Relaxed structures from a DFT study of an adlayer of dmbd on Ru(10-11)

They can include metastable forms and reference structures, such as a clean host or a free molecule. Learned potentials proposed many of the starting structures, and made any amorphous part.

A slab (C6H10Ru56), relaxed in rev-vdW-DF2 with the first 28 atoms held:
72
Lattice="9.7555 0 0 -4.8777 9.4871 0 0 0 25" pbc="T T F"
Ru 3.493 0 6
Ru 8.371 1.355 6
Ru 3.493 2.711 6
Ru -1.385 4.066 6
Ru 3.493 5.421 6
Ru -1.385 6.777 6
Ru 3.493 8.132 6
Ru 0.866 0 6.343
Ru 5.743 1.355 6.343
Ru 0.866 2.711 6.343
Ru 5.744 4.066 6.343
Ru 0.866 5.421 6.343
Ru 5.744 6.777 6.343
Ru 0.866 8.132 6.343
Ru 7.241 0 8.058
Ru 2.363 1.355 8.058
Ru 7.241 2.711 8.058
Ru 2.363 4.066 8.058
Ru -2.515 5.421 8.058
Ru 2.363 6.777 8.058
Ru -2.515 8.132 8.058
Ru 4.614 0 8.401
Ru -0.264 1.355 8.401
Ru 4.614 2.711 8.401
Ru -0.264 4.066 8.401
Ru 4.614 5.421 8.401
Ru -0.264 6.777 8.401
Ru 4.614 8.132 8.401
Ru 1.222 0.006 10.142
Ru 6.092 1.365 10.122
Ru 6.095 4.064 10.148
Ru 1.213 5.434 10.149
Ru 1.227 2.714 10.157
Ru 6.094 6.784 10.153
Ru 1.225 8.145 10.152
Ru 8.347 0.021 10.504
Ru 3.48 1.362 10.487
Ru -1.386 2.703 10.493
Ru 3.462 4.079 10.487
Ru -1.413 5.424 10.481
Ru 3.479 6.801 10.498
Ru -1.404 8.132 10.482
Ru 4.975 0.004 12.131
Ru 5.04 2.703 12.134
Ru 0.139 4.095 12.132
Ru 5.016 5.42 12.139
Ru 0.129 6.787 12.14
Ru 0.118 1.396 12.209
Ru 5.023 8.11 12.168
Ru 2.388 0.002 12.448
Ru 2.395 2.774 12.433
Ru 7.22 4.08 12.424
Ru 2.339 5.441 12.42
Ru -2.506 6.738 12.419
Ru 2.338 8.12 12.456
Ru 7.21 1.356 12.564
C 0.622 0.009 13.983
H 4.978 8.525 14.226
C 7.352 0.115 14.36
C -0.074 1.243 14.378
H 2.959 8.583 14.392
H -3.223 9.422 14.44
C 8.217 1.271 14.556
H 6.428 0.118 14.944
H 1.81 2.193 14.876
H 0.404 3.258 15.094
H 7.988 3.371 15.121
C 0.749 2.221 15.193
H 6.555 2.362 15.416
C 7.652 2.37 15.439
H 0.721 1.947 16.266
H 7.978 2.227 16.486

A slab (C6H10Ru56), relaxed in rev-vdW-DF2 with the first 28 atoms held:
72
Lattice="9.7555 0 0 -4.8777 9.4871 0 0 0 25" pbc="T T F"
Ru 3.493 0 6
Ru 8.371 1.355 6
Ru 3.493 2.711 6
Ru -1.385 4.066 6
Ru 3.493 5.421 6
Ru -1.385 6.777 6
Ru 3.493 8.132 6
Ru 0.866 0 6.343
Ru 5.743 1.355 6.343
Ru 0.866 2.711 6.343
Ru 5.744 4.066 6.343
Ru 0.866 5.421 6.343
Ru 5.744 6.777 6.343
Ru 0.866 8.132 6.343
Ru 7.241 0 8.058
Ru 2.363 1.355 8.058
Ru 7.241 2.711 8.058
Ru 2.363 4.066 8.058
Ru -2.515 5.421 8.058
Ru 2.363 6.777 8.058
Ru -2.515 8.132 8.058
Ru 4.614 0 8.401
Ru -0.264 1.355 8.401
Ru 4.614 2.711 8.401
Ru -0.264 4.066 8.401
Ru 4.614 5.421 8.401
Ru -0.264 6.777 8.401
Ru 4.614 8.132 8.401
Ru 6.102 1.356 10.149
Ru 1.224 2.726 10.149
Ru 1.224 5.436 10.126
Ru 1.225 8.134 10.126
Ru 6.098 4.087 10.163
Ru 6.087 6.784 10.172
Ru -3.656 9.481 10.164
Ru 8.357 0.006 10.478
Ru 3.467 1.358 10.477
Ru 8.349 2.722 10.477
Ru 3.477 4.073 10.477
Ru -1.4 5.427 10.479
Ru 3.454 6.781 10.529
Ru -1.4 8.138 10.479
Ru 0.136 1.381 12.125
Ru 5.015 2.694 12.125
Ru 0.157 4.087 12.14
Ru 0.118 6.785 12.13
Ru 0.16 9.481 12.139
Ru 5.032 5.408 12.2
Ru 5.031 8.153 12.198
Ru 2.385 0.021 12.425
Ru 7.221 1.39 12.418
Ru 2.343 2.689 12.414
Ru 7.261 4.055 12.426
Ru -2.486 6.78 12.434
Ru 2.352 5.404 12.547
Ru 2.353 8.169 12.554
C 3.766 5.258 14.214
H 4.773 5.77 14.221
H 4.774 7.783 14.222
C 3.767 8.295 14.221
H 3.846 4.258 14.647
C 2.615 6.037 14.635
C 2.615 7.514 14.637
H 3.848 9.293 14.659
H 1.664 4.25 15.399
H 0.602 5.669 15.401
H 0.599 7.877 15.397
H 1.657 9.299 15.398
C 1.637 5.336 15.56
C 1.633 8.213 15.558
H 1.902 5.537 16.615
H 1.896 8.014 16.614

A slab (C6H10Ru56), relaxed in rev-vdW-DF2 with the first 28 atoms held:
72
Lattice="9.7555 0 0 -4.8777 9.4871 0 0 0 25" pbc="T T F"
Ru 3.493 0 6
Ru 8.371 1.355 6
Ru 3.493 2.711 6
Ru -1.385 4.066 6
Ru 3.493 5.421 6
Ru -1.385 6.777 6
Ru 3.493 8.132 6
Ru 0.866 0 6.343
Ru 5.743 1.355 6.343
Ru 0.866 2.711 6.343
Ru 5.744 4.066 6.343
Ru 0.866 5.421 6.343
Ru 5.744 6.777 6.343
Ru 0.866 8.132 6.343
Ru 7.241 0 8.058
Ru 2.363 1.355 8.058
Ru 7.241 2.711 8.058
Ru 2.363 4.066 8.058
Ru -2.515 5.421 8.058
Ru 2.363 6.777 8.058
Ru -2.515 8.132 8.058
Ru 4.614 0 8.401
Ru -0.264 1.355 8.401
Ru 4.614 2.711 8.401
Ru -0.264 4.066 8.401
Ru 4.614 5.421 8.401
Ru -0.264 6.777 8.401
Ru 4.614 8.132 8.401
Ru 1.207 0.005 10.111
Ru 6.097 6.793 10.143
Ru 1.238 8.133 10.137
Ru 6.094 1.358 10.153
Ru 1.219 2.71 10.165
Ru 6.091 4.077 10.152
Ru 1.212 5.43 10.156
Ru 8.356 0.006 10.485
Ru 3.469 1.343 10.503
Ru 8.349 2.721 10.485
Ru 3.46 4.067 10.489
Ru -1.398 5.444 10.493
Ru 3.465 6.778 10.489
Ru -1.391 8.148 10.495
Ru 0.11 1.359 12.133
Ru 5.028 2.736 12.125
Ru 0.135 4.071 12.142
Ru 5.01 5.438 12.142
Ru 5.024 8.148 12.13
Ru 4.997 0.04 12.206
Ru 0.136 6.759 12.179
Ru 7.258 1.416 12.424
Ru 7.22 4.091 12.424
Ru 2.364 5.394 12.422
Ru -2.555 6.778 12.415
Ru 2.363 2.724 12.469
Ru 2.396 8.14 12.453
Ru 2.337 0.014 12.558
C 0.569 8.243 13.997
H 0.007 7.288 14.213
C 4.753 0.014 14.329
C 2.493 1.203 14.385
H 3.074 2.17 14.393
H 1.59 8.155 14.466
C -1.61 9.465 14.51
H 6.593 1.01 14.939
H 1.574 1.269 14.972
H 5.139 2.021 15.104
H -1.89 7.377 15.117
C 5.517 0.993 15.198
C -2.164 8.396 15.439
H -3.26 8.441 15.491
H 5.436 0.694 16.262
H -1.757 8.54 16.459

A slab (C6H10Ru56), relaxed in rev-vdW-DF2 with the first 28 atoms held:
72
Lattice="9.7555 0 0 -4.8777 9.4871 0 0 0 25" pbc="T T F"
Ru 3.493 0 6
Ru 8.371 1.355 6
Ru 3.493 2.711 6
Ru -1.385 4.066 6
Ru 3.493 5.421 6
Ru -1.385 6.777 6
Ru 3.493 8.132 6
Ru 0.866 0 6.343
Ru 5.743 1.355 6.343
Ru 0.866 2.711 6.343
Ru 5.744 4.066 6.343
Ru 0.866 5.421 6.343
Ru 5.744 6.777 6.343
Ru 0.866 8.132 6.343
Ru 7.241 0 8.058
Ru 2.363 1.355 8.058
Ru 7.241 2.711 8.058
Ru 2.363 4.066 8.058
Ru -2.515 5.421 8.058
Ru 2.363 6.777 8.058
Ru -2.515 8.132 8.058
Ru 4.614 0 8.401
Ru -0.264 1.355 8.401
Ru 4.614 2.711 8.401
Ru -0.264 4.066 8.401
Ru 4.614 5.421 8.401
Ru -0.264 6.777 8.401
Ru 4.614 8.132 8.401
Ru 1.235 0.012 10.131
Ru 1.238 2.714 10.132
Ru 1.214 5.426 10.149
Ru 6.102 1.361 10.158
Ru 6.09 4.062 10.158
Ru 6.094 6.787 10.151
Ru 1.213 8.152 10.159
Ru 8.351 0.009 10.481
Ru 3.496 1.36 10.515
Ru 8.35 2.713 10.482
Ru 3.473 4.067 10.489
Ru -1.41 5.418 10.487
Ru 3.472 6.792 10.487
Ru -1.409 8.142 10.486
Ru 0.153 1.364 12.133
Ru 0.139 4.069 12.145
Ru 5.015 5.451 12.133
Ru 0.139 6.758 12.131
Ru 5.013 8.142 12.146
Ru 5.026 0.003 12.254
Ru 5.03 2.715 12.253
Ru 7.31 1.358 12.429
Ru 7.259 4.111 12.421
Ru 2.335 5.444 12.416
Ru -2.54 6.77 12.415
Ru 2.381 8.1 12.424
Ru 2.319 2.739 12.465
Ru -2.564 9.478 12.463
C 3.927 2.879 14.166
C -0.98 9.333 14.163
H 2.919 0.37 14.391
C 5.113 0.608 14.404
C 5.127 2.093 14.403
H 2.938 2.373 14.393
H 3.949 3.882 14.602
H -0.975 8.329 14.598
H 7.212 2.416 15.044
H 7.184 0.241 15.066
H 6.182 3.863 15.068
H 1.247 8.301 15.07
C 6.191 2.777 15.247
C 1.276 9.386 15.256
H 5.944 0.064 16.33
H 5.991 2.608 16.323

A slab (C6H10Ru56), relaxed in rev-vdW-DF2 with the first 28 atoms held:
72
Lattice="9.7555 0 0 -4.8777 9.4871 0 0 0 25" pbc="T T F"
Ru 3.493 0 6
Ru 8.371 1.355 6
Ru 3.493 2.711 6
Ru -1.385 4.066 6
Ru 3.493 5.421 6
Ru -1.385 6.777 6
Ru 3.493 8.132 6
Ru 0.866 0 6.343
Ru 5.743 1.355 6.343
Ru 0.866 2.711 6.343
Ru 5.744 4.066 6.343
Ru 0.866 5.421 6.343
Ru 5.744 6.777 6.343
Ru 0.866 8.132 6.343
Ru 7.241 0 8.058
Ru 2.363 1.355 8.058
Ru 7.241 2.711 8.058
Ru 2.363 4.066 8.058
Ru -2.515 5.421 8.058
Ru 2.363 6.777 8.058
Ru -2.515 8.132 8.058
Ru 4.614 0 8.401
Ru -0.264 1.355 8.401
Ru 4.614 2.711 8.401
Ru -0.264 4.066 8.401
Ru 4.614 5.421 8.401
Ru -0.264 6.777 8.401
Ru 4.614 8.132 8.401
Ru 1.216 0.009 10.13
Ru 6.097 1.358 10.148
Ru 6.093 4.073 10.149
Ru 1.231 8.137 10.137
Ru 1.213 2.715 10.164
Ru 1.215 5.434 10.152
Ru 6.104 6.788 10.181
Ru 8.372 0.009 10.493
Ru 3.459 1.349 10.497
Ru 8.357 2.712 10.488
Ru 3.468 4.065 10.486
Ru -1.412 5.426 10.491
Ru 3.494 6.787 10.486
Ru -1.417 8.141 10.484
Ru 5.021 0.005 12.126
Ru 5.002 2.698 12.143
Ru 0.12 4.087 12.145
Ru 5.007 5.411 12.145
Ru 0.143 6.781 12.131
Ru 0.146 1.379 12.172
Ru 5.008 8.134 12.156
Ru 7.21 1.363 12.418
Ru 2.367 2.776 12.428
Ru 7.207 4.04 12.422
Ru 2.342 5.432 12.427
Ru 2.331 8.142 12.412
Ru 2.424 0.011 12.541
Ru -2.463 6.743 12.524
C -4.22 9.456 14.015
H 4.876 8.544 14.174
H 0.046 0.863 14.305
C -2.872 6.879 14.634
C -2.887 9.419 14.635
C -2.197 8.151 14.748
H 5.805 6.842 14.827
H -0.179 8.963 15.021
H 1.948 2.042 15.083
H -2.339 6.037 15.089
H -0.302 7.195 15.143
C -0.819 8.138 15.367
C 2.42 1.119 15.463
H 3.507 1.268 15.452
H 2.098 0.988 16.514
H -0.92 8.218 16.466

A slab (C12H20Ru56), relaxed in rev-vdW-DF2 with the first 28 atoms held:
88
Lattice="9.7555 0 0 -4.8777 9.4871 0 0 0 25" pbc="T T F"
Ru 3.493 0 6
Ru 8.371 1.355 6
Ru 3.493 2.711 6
Ru -1.385 4.066 6
Ru 3.493 5.421 6
Ru -1.385 6.777 6
Ru 3.493 8.132 6
Ru 0.866 0 6.343
Ru 5.743 1.355 6.343
Ru 0.866 2.711 6.343
Ru 5.744 4.066 6.343
Ru 0.866 5.421 6.343
Ru 5.744 6.777 6.343
Ru 0.866 8.132 6.343
Ru 7.241 0 8.058
Ru 2.363 1.355 8.058
Ru 7.241 2.711 8.058
Ru 2.363 4.066 8.058
Ru -2.515 5.421 8.058
Ru 2.363 6.777 8.058
Ru -2.515 8.132 8.058
Ru 4.614 0 8.401
Ru -0.264 1.355 8.401
Ru 4.614 2.711 8.401
Ru -0.264 4.066 8.401
Ru 4.614 5.421 8.401
Ru -0.264 6.777 8.401
Ru 4.614 8.132 8.401
Ru 1.219 2.717 10.145
Ru 1.226 5.445 10.145
Ru -3.65 9.478 10.146
Ru 6.098 1.341 10.154
Ru 6.098 4.095 10.154
Ru 6.096 6.788 10.152
Ru 1.219 8.133 10.154
Ru 8.363 0.009 10.471
Ru 3.471 1.361 10.469
Ru 8.34 2.718 10.47
Ru 3.473 4.074 10.468
Ru -1.391 5.425 10.47
Ru 3.462 6.777 10.515
Ru -1.417 8.139 10.515
Ru 0.163 1.367 12.125
Ru 5.019 2.714 12.098
Ru 0.165 4.065 12.124
Ru 5.067 0.011 12.182
Ru 5.065 5.42 12.182
Ru 0.145 6.767 12.153
Ru 5.023 8.149 12.151
Ru 7.262 1.407 12.411
Ru 2.34 2.716 12.4
Ru 7.261 4.027 12.411
Ru 2.395 0.053 12.561
Ru 2.391 5.383 12.559
Ru -2.477 6.768 12.565
Ru 2.403 8.155 12.568
H 4.869 5.756 14.135
H -0.024 7.119 14.091
H 4.859 7.793 14.087
H -0.005 9.153 14.132
C 3.863 0.189 14.165
C 3.857 5.239 14.164
C -1.045 6.617 14.16
C 3.841 8.299 14.16
H 3.979 1.18 14.614
H 3.965 4.246 14.612
H -0.949 5.622 14.602
H 3.941 9.293 14.602
C 2.736 6.023 14.656
C -2.143 7.42 14.671
C 2.74 7.501 14.672
C -2.138 8.898 14.658
H 1.856 1.207 15.474
H 1.843 4.231 15.473
H 6.764 5.644 15.572
H 1.898 9.281 15.572
C 1.884 0.129 15.686
C 1.878 5.309 15.685
H 0.846 5.676 15.716
C -2.963 6.729 15.746
C 1.921 8.195 15.746
H -4.028 9.256 15.715
H 5.756 7.089 15.815
H 0.884 7.839 15.813
H 2.308 5.448 16.696
H -2.5 6.901 16.736
H 2.383 8.021 16.737
H -2.566 9.474 16.697

A slab (C12H20Ru56), relaxed in rev-vdW-DF2 with the first 28 atoms held:
88
Lattice="9.7555 0 0 -4.8777 9.4871 0 0 0 25" pbc="T T F"
Ru 3.493 0 6
Ru 8.371 1.355 6
Ru 3.493 2.711 6
Ru -1.385 4.066 6
Ru 3.493 5.421 6
Ru -1.385 6.777 6
Ru 3.493 8.132 6
Ru 0.866 0 6.343
Ru 5.743 1.355 6.343
Ru 0.866 2.711 6.343
Ru 5.744 4.066 6.343
Ru 0.866 5.421 6.343
Ru 5.744 6.777 6.343
Ru 0.866 8.132 6.343
Ru 7.241 0 8.058
Ru 2.363 1.355 8.058
Ru 7.241 2.711 8.058
Ru 2.363 4.066 8.058
Ru -2.515 5.421 8.058
Ru 2.363 6.777 8.058
Ru -2.515 8.132 8.058
Ru 4.614 0 8.401
Ru -0.264 1.355 8.401
Ru 4.614 2.711 8.401
Ru -0.264 4.066 8.401
Ru 4.614 5.421 8.401
Ru -0.264 6.777 8.401
Ru 4.614 8.132 8.401
Ru 6.097 1.367 10.146
Ru 6.095 4.07 10.129
Ru 1.206 5.426 10.127
Ru 1.203 8.126 10.129
Ru 1.209 0.013 10.153
Ru 1.223 2.712 10.154
Ru 6.099 6.79 10.164
Ru 8.338 0.006 10.486
Ru 3.505 1.373 10.501
Ru 8.357 2.692 10.497
Ru 3.459 4.086 10.494
Ru -1.404 5.423 10.477
Ru 3.494 6.769 10.487
Ru -1.408 8.147 10.484
Ru 5.019 2.703 12.148
Ru 0.115 4.068 12.123
Ru 0.133 6.739 12.128
Ru 5.012 8.143 12.148
Ru 5.01 0.01 12.163
Ru 0.143 1.347 12.207
Ru 5.008 5.477 12.216
Ru 2.389 0.001 12.42
Ru 2.371 2.708 12.448
Ru 7.263 4.098 12.425
Ru -2.461 6.827 12.429
Ru 2.321 8.091 12.393
Ru 7.266 1.369 12.544
Ru 2.346 5.437 12.575
C 5.484 4.099 13.903
C 0.021 0.096 14.036
H 4.426 8.547 14.023
H 4.971 3.107 14.122
C 1.76 9.362 14.117
H 2.965 3.108 14.338
H 6.531 4.019 14.338
C 2.476 4.138 14.31
H 2.228 8.324 14.297
C 4.79 5.291 14.402
C 8.834 1.13 14.495
H 0.729 9.304 14.522
H 0.943 0.071 14.641
C 3.332 5.282 14.603
C 7.402 0.996 14.674
H 1.557 4.128 14.899
H -3.073 6.183 14.957
H 0.819 2.22 15.139
H -0.651 3.22 15.079
C -0.261 2.219 15.32
C 5.635 6.169 15.306
H 5.291 7.207 15.356
H 1.684 6.293 15.58
H 3.207 7.214 15.637
H 5.634 1.738 15.672
C 2.776 6.205 15.671
C 6.725 1.75 15.798
H 7.052 2.792 15.898
H 5.629 5.764 16.338
H -0.43 2.032 16.396
H 3.004 5.791 16.672
H 6.95 1.245 16.757

A slab (C12H20Ru56), relaxed in rev-vdW-DF2 with the first 28 atoms held:
88
Lattice="9.7555 0 0 -4.8777 9.4871 0 0 0 25" pbc="T T F"
Ru 3.493 0 6
Ru 8.371 1.355 6
Ru 3.493 2.711 6
Ru -1.385 4.066 6
Ru 3.493 5.421 6
Ru -1.385 6.777 6
Ru 3.493 8.132 6
Ru 0.866 0 6.343
Ru 5.743 1.355 6.343
Ru 0.866 2.711 6.343
Ru 5.744 4.066 6.343
Ru 0.866 5.421 6.343
Ru 5.744 6.777 6.343
Ru 0.866 8.132 6.343
Ru 7.241 0 8.058
Ru 2.363 1.355 8.058
Ru 7.241 2.711 8.058
Ru 2.363 4.066 8.058
Ru -2.515 5.421 8.058
Ru 2.363 6.777 8.058
Ru -2.515 8.132 8.058
Ru 4.614 0 8.401
Ru -0.264 1.355 8.401
Ru 4.614 2.711 8.401
Ru -0.264 4.066 8.401
Ru 4.614 5.421 8.401
Ru -0.264 6.777 8.401
Ru 4.614 8.132 8.401
Ru 6.097 1.368 10.146
Ru 6.095 4.069 10.129
Ru 1.206 5.426 10.127
Ru 1.202 8.126 10.129
Ru 1.209 0.013 10.154
Ru 1.224 2.712 10.154
Ru 6.099 6.79 10.165
Ru 8.338 0.006 10.486
Ru 3.504 1.373 10.501
Ru 8.357 2.692 10.497
Ru 3.459 4.086 10.494
Ru -1.404 5.423 10.477
Ru 3.494 6.769 10.487
Ru -1.408 8.147 10.483
Ru 5.018 2.703 12.148
Ru 0.115 4.067 12.122
Ru 0.132 6.739 12.128
Ru 5.011 8.143 12.149
Ru 5.011 0.01 12.163
Ru 0.143 1.347 12.207
Ru 5.008 5.477 12.216
Ru 2.389 0.001 12.42
Ru 2.37 2.708 12.447
Ru 7.263 4.098 12.425
Ru -2.461 6.827 12.429
Ru 2.321 8.091 12.392
Ru 7.265 1.37 12.543
Ru 2.345 5.436 12.575
C 5.482 4.099 13.903
C 0.015 0.1 14.038
H 4.422 8.549 14.022
H 4.969 3.107 14.12
C 1.753 9.361 14.113
H 2.959 3.106 14.34
H 6.528 4.02 14.339
C 2.472 4.136 14.311
H 2.22 8.322 14.295
C 4.786 5.291 14.403
C 8.824 1.131 14.498
H 0.72 9.301 14.516
H 0.936 0.078 14.644
C 3.328 5.279 14.604
C 7.393 0.994 14.674
H 1.552 4.126 14.899
H -3.078 6.183 14.959
H 0.807 2.226 15.137
H -0.665 3.223 15.076
C -0.273 2.223 15.32
C 5.629 6.17 15.306
H 5.286 7.209 15.353
H 1.679 6.291 15.58
H 3.202 7.212 15.637
H 5.622 1.73 15.671
C 2.771 6.203 15.671
C 6.713 1.746 15.798
H 7.036 2.789 15.899
H 5.621 5.769 16.339
H -0.44 2.039 16.396
H 2.998 5.79 16.673
H 6.938 1.241 16.757

A slab (C18H30Ru56), relaxed in rev-vdW-DF2 with the first 28 atoms held:
104
Lattice="9.7555 0 0 -4.8777 9.4871 0 0 0 25" pbc="T T F"
Ru 3.493 0 6
Ru 8.371 1.355 6
Ru 3.493 2.711 6
Ru -1.385 4.066 6
Ru 3.493 5.421 6
Ru -1.385 6.777 6
Ru 3.493 8.132 6
Ru 0.866 0 6.343
Ru 5.743 1.355 6.343
Ru 0.866 2.711 6.343
Ru 5.744 4.066 6.343
Ru 0.866 5.421 6.343
Ru 5.744 6.777 6.343
Ru 0.866 8.132 6.343
Ru 7.241 0 8.058
Ru 2.363 1.355 8.058
Ru 7.241 2.711 8.058
Ru 2.363 4.066 8.058
Ru -2.515 5.421 8.058
Ru 2.363 6.777 8.058
Ru -2.515 8.132 8.058
Ru 4.614 0 8.401
Ru -0.264 1.355 8.401
Ru 4.614 2.711 8.401
Ru -0.264 4.066 8.401
Ru 4.614 5.421 8.401
Ru -0.264 6.777 8.401
Ru 4.614 8.132 8.401
Ru 1.219 0.001 10.132
Ru 6.1 1.385 10.121
Ru 1.227 2.721 10.141
Ru 6.105 4.071 10.148
Ru 1.222 5.437 10.149
Ru 6.095 6.774 10.154
Ru 1.244 8.111 10.175
Ru 8.331 0.003 10.482
Ru 3.478 1.35 10.458
Ru -1.376 2.726 10.457
Ru 3.455 4.064 10.502
Ru -1.419 5.441 10.507
Ru 3.476 6.78 10.492
Ru -1.389 8.141 10.479
Ru 5.073 0.012 12.101
Ru 0.139 1.354 12.145
Ru 5.064 2.727 12.142
Ru 0.152 4.064 12.123
Ru 5.058 8.123 12.121
Ru 5.028 5.428 12.154
Ru 0.185 6.787 12.172
Ru 2.357 0 12.384
Ru 7.253 1.362 12.527
Ru 2.405 2.673 12.515
Ru 7.285 4.072 12.557
Ru 2.406 5.406 12.557
Ru -2.491 6.822 12.579
Ru 2.484 8.115 12.644
H 5.004 0.087 13.984
C 8.665 0.928 14.03
H 0.079 1.015 13.981
H 0.01 4.695 13.991
C 6.095 0.484 14.098
C 3.789 2.409 14.149
C -0.932 4.066 14.087
H 4.813 4.854 14.086
H 0.035 6.618 14.073
C -1.034 7.054 14.119
H 4.797 2.918 14.156
C 3.82 5.389 14.178
H -0.972 8.056 14.547
C 3.43 9.049 14.503
H 3.853 1.401 14.551
H -0.71 3.126 14.58
C 2.665 3.152 14.649
C -2.072 4.777 14.635
H 3.947 6.357 14.646
C 2.687 4.615 14.655
C -2.066 6.242 14.725
C 2.028 8.895 14.727
H 5.903 1.328 14.792
H 8.433 1.656 14.833
H 5.387 8.287 14.924
H 1.696 6.337 15.426
H 1.861 1.337 15.493
H 6.9 2.947 15.484
C 4.442 8.474 15.452
C 1.843 2.419 15.692
H 0.793 2.734 15.734
C 6.915 4.022 15.704
C 1.843 5.295 15.702
H 5.873 4.359 15.807
H 0.857 4.834 15.84
C -2.671 6.834 15.979
H 4.129 7.55 15.953
H -2.654 7.931 15.953
H 0.517 7.954 16.034
C 1.494 8.456 16.076
H 6.058 6.504 16.175
H 4.646 9.217 16.25
H 2.274 2.586 16.698
H 7.397 4.153 16.692
H 2.355 5.265 16.684
H 2.184 7.83 16.652
H 1.341 9.385 16.661
H -2.057 6.518 16.845

A slab (C18H30Ru56), relaxed in rev-vdW-DF2 with the first 28 atoms held:
104
Lattice="9.7555 0 0 -4.8777 9.4871 0 0 0 25" pbc="T T F"
Ru 3.493 0 6
Ru 8.371 1.355 6
Ru 3.493 2.711 6
Ru -1.385 4.066 6
Ru 3.493 5.421 6
Ru -1.385 6.777 6
Ru 3.493 8.132 6
Ru 0.866 0 6.343
Ru 5.743 1.355 6.343
Ru 0.866 2.711 6.343
Ru 5.744 4.066 6.343
Ru 0.866 5.421 6.343
Ru 5.744 6.777 6.343
Ru 0.866 8.132 6.343
Ru 7.241 0 8.058
Ru 2.363 1.355 8.058
Ru 7.241 2.711 8.058
Ru 2.363 4.066 8.058
Ru -2.515 5.421 8.058
Ru 2.363 6.777 8.058
Ru -2.515 8.132 8.058
Ru 4.614 0 8.401
Ru -0.264 1.355 8.401
Ru 4.614 2.711 8.401
Ru -0.264 4.066 8.401
Ru 4.614 5.421 8.401
Ru -0.264 6.777 8.401
Ru 4.614 8.132 8.401
Ru 1.219 0.001 10.133
Ru 6.1 1.385 10.121
Ru 1.227 2.721 10.141
Ru 6.105 4.07 10.148
Ru 1.222 5.437 10.149
Ru 6.095 6.774 10.154
Ru 1.244 8.111 10.175
Ru 8.331 0.004 10.482
Ru 3.477 1.35 10.458
Ru -1.376 2.727 10.457
Ru 3.454 4.064 10.501
Ru -1.419 5.441 10.507
Ru 3.477 6.781 10.492
Ru -1.39 8.141 10.48
Ru 5.073 0.012 12.101
Ru 0.139 1.354 12.146
Ru 5.064 2.728 12.142
Ru 0.152 4.065 12.124
Ru 5.058 8.123 12.121
Ru 5.029 5.429 12.153
Ru 0.185 6.787 12.172
Ru 2.357 0 12.385
Ru 7.253 1.362 12.528
Ru 2.404 2.674 12.516
Ru 7.285 4.072 12.558
Ru 2.406 5.407 12.557
Ru -2.491 6.823 12.579
Ru 2.483 8.115 12.645
H 5.001 0.09 13.983
C 8.663 0.928 14.032
H 0.077 1.014 13.982
H 0.01 4.697 13.993
C 6.093 0.485 14.098
C 3.788 2.411 14.149
C -0.931 4.067 14.088
H 4.815 4.852 14.084
H 0.035 6.619 14.074
C -1.035 7.054 14.12
H 4.798 2.917 14.157
C 3.823 5.389 14.177
H -0.973 8.056 14.549
C 3.427 9.049 14.505
H 3.85 1.402 14.552
H -0.708 3.127 14.581
C 2.665 3.155 14.65
C -2.071 4.777 14.636
H 3.952 6.357 14.645
C 2.689 4.618 14.654
C -2.067 6.242 14.725
C 2.024 8.895 14.727
H 5.902 1.33 14.791
H 8.432 1.656 14.835
H 5.383 8.287 14.929
H 1.702 6.342 15.426
H 1.86 1.343 15.496
H 6.903 2.946 15.488
C 4.437 8.473 15.455
C 1.843 2.425 15.693
H 0.793 2.741 15.736
C 6.916 4.021 15.706
C 1.85 5.301 15.704
H 5.874 4.357 15.808
H 0.865 4.838 15.848
C -2.675 6.834 15.978
H 4.122 7.548 15.954
H -2.657 7.931 15.951
H 0.514 7.951 16.033
C 1.489 8.458 16.076
H 6.054 6.504 16.172
H 4.638 9.216 16.255
H 2.275 2.593 16.699
H 7.398 4.155 16.694
H 2.369 5.272 16.683
H 2.18 7.837 16.656
H 1.33 9.388 16.658
H -2.063 6.518 16.845
